Relaxed surfaces of Ca2GeO4 (Pnma)

Miller indices refer to the conventional cell with roughly a = 11.4 Å, b = 6.8 Å, c = 5.2 Å. A slab's termination, or an adsorbate's site, needn't be the most stable one. Unless it was free, the lattice is the bulk crystal's, which may come from another functional.

A (010) slab (16 Ca, 8 Ge and 32 O atoms), relaxed in r2SCAN+rVV10:
56
Lattice="5.227 0 0 0 11.3263 0 0 0 28.5282" pbc="T T F"
O 4.069 7.158 7.808
Ca 2.884 5.088 7.86
O 3.196 2.78 8.224
O 3.463 10.963 8.926
O 1.498 6.574 9.117
Ge 2.837 1.286 9.163
Ge 4.975 6.705 9.235
Ca 2.761 8.813 9.159
O 1.119 1.196 9.307
O 4.275 5.099 9.526
Ca 5.171 3.042 9.625
O 4.242 7.644 10.553
Ca 5.157 11.142 10.575
O 3.734 1.7 10.689
Ca 2.664 5.82 11.065
O 1.543 9.335 11.077
O 1.215 3.912 11.296
O 1.464 0.486 12.389
Ge 2.247 10.224 12.443
Ca 2.632 2.465 12.541
O 3.991 10.232 12.467
Ge 0.393 4.629 12.689
O 3.878 4.657 12.667
O 1.148 6.243 12.722
Ca 5.192 8.18 12.666
O 1.49 9.5 13.886
Ca 0.003 0.068 14.076
O 1.136 3.803 14.057
O 3.75 1.86 14.471
Ca 2.616 5.595 14.453
O 4.104 7.489 14.642
Ge 3.007 1.034 15.839
O 3.761 10.747 15.806
O 1.264 1.006 15.861
Ca 2.579 8.81 15.862
Ca 0.018 3.198 15.987
O 4.077 5.177 16.139
O 1.378 6.757 16.061
Ge 4.861 6.766 16.086
O 3.829 1.752 17.232
O 4.156 7.654 17.451
Ca 0.05 11.17 17.463
O 1.12 3.963 17.839
Ca 2.543 5.848 17.953
O 1.628 9.345 17.975
Ca 2.558 2.621 18.903
O 1.661 0.564 19.002
O 3.732 4.467 19.221
Ge 2.361 10.284 19.293
Ge 0.223 4.378 19.365
Ca 0.147 8.176 19.369
O 4.111 10.415 19.411
O 0.849 6.026 19.602
O 0.583 2.883 20.305
Ca 0.271 0.575 20.668
O 1.456 9.832 20.72

A (010) slab (24 Ca, 12 Ge and 48 O atoms), relaxed in r2SCAN+rVV10 with the first 34 atoms held:
84
Lattice="5.227 0 0 0 11.3263 0 0 0 35.2822" pbc="T T F"
O 1.134 3.803 13.972
O 1.48 9.466 13.972
Ca 0 0 14.264
Ca 2.614 5.663 14.264
O 3.747 1.861 14.556
O 4.093 7.524 14.556
O 1.235 1.051 15.953
Ge 2.978 1.092 15.953
Ca 0.045 3.167 15.953
O 4.115 5.136 15.953
O 1.378 6.714 15.953
Ge 4.863 6.755 15.953
Ca 2.568 8.83 15.953
O 3.725 10.8 15.953
O 3.747 1.861 17.349
O 4.093 7.524 17.349
Ca 0 0 17.641
Ca 2.614 5.663 17.641
O 1.134 3.803 17.933
O 1.48 9.466 17.933
O 1.502 0.527 19.33
Ca 2.659 2.496 19.33
Ge 0.364 4.571 19.33
O 3.849 4.613 19.33
O 1.112 6.19 19.33
Ca 5.182 8.159 19.33
Ge 2.249 10.234 19.33
O 3.992 10.276 19.33
O 1.134 3.803 20.726
O 1.48 9.466 20.726
Ca 0 0 21.018
Ca 2.614 5.663 21.018
O 3.747 1.861 21.31
O 4.093 7.524 21.31
Ca 2.869 5.103 7.803
O 4.044 7.176 7.76
O 3.145 2.771 8.221
O 3.463 10.971 8.962
O 1.485 6.6 9.064
Ge 2.811 1.283 9.187
Ge 4.961 6.723 9.177
Ca 2.734 8.845 9.185
O 1.097 1.165 9.344
O 4.285 5.101 9.446
Ca 5.151 3.027 9.578
O 4.23 7.644 10.511
O 3.711 1.721 10.703
Ca 5.132 11.177 10.673
Ca 2.65 5.777 10.968
O 1.542 9.364 11.143
O 1.219 3.88 11.228
O 1.43 0.479 12.512
Ge 2.231 10.226 12.54
Ca 2.627 2.44 12.581
Ge 0.38 4.606 12.601
O 3.866 4.64 12.576
O 1.116 6.233 12.607
Ca 5.194 8.197 12.616
O 3.976 10.248 12.554
O 1.253 1.023 22.706
Ge 2.994 1.057 22.682
Ca 0.013 3.224 22.702
O 1.363 6.742 22.728
Ge 4.844 6.764 22.742
Ca 2.58 8.793 22.666
O 3.729 10.756 22.676
O 4.044 5.184 22.77
O 3.832 1.784 24.054
O 4.155 7.626 24.139
Ca 0.036 11.212 24.314
O 1.098 3.942 24.579
Ca 2.518 5.813 24.609
O 1.617 9.346 24.771
Ca 2.537 2.637 25.705
O 1.671 0.562 25.837
O 3.711 4.498 25.938
Ge 0.198 4.38 26.096
Ca 0.121 8.144 26.097
Ge 2.347 10.267 26.105
O 4.099 10.39 26.219
O 0.849 6.018 26.32
O 0.532 2.892 27.061
Ca 0.255 0.56 27.48
O 1.431 9.814 27.522
